Relaxed crystal structures

EuCu2Al3 (P6/mmm), relaxed in r2SCAN:
{"group": "P6/mmm", "cell": {"a": 5.418, "c": 4.068}, "sites": [["Eu", "1a", 0, 0, 0], ["Cu", "2c", "1/3", "2/3", 0], ["Al", "3g", 0.5, 0, 0.5]]}
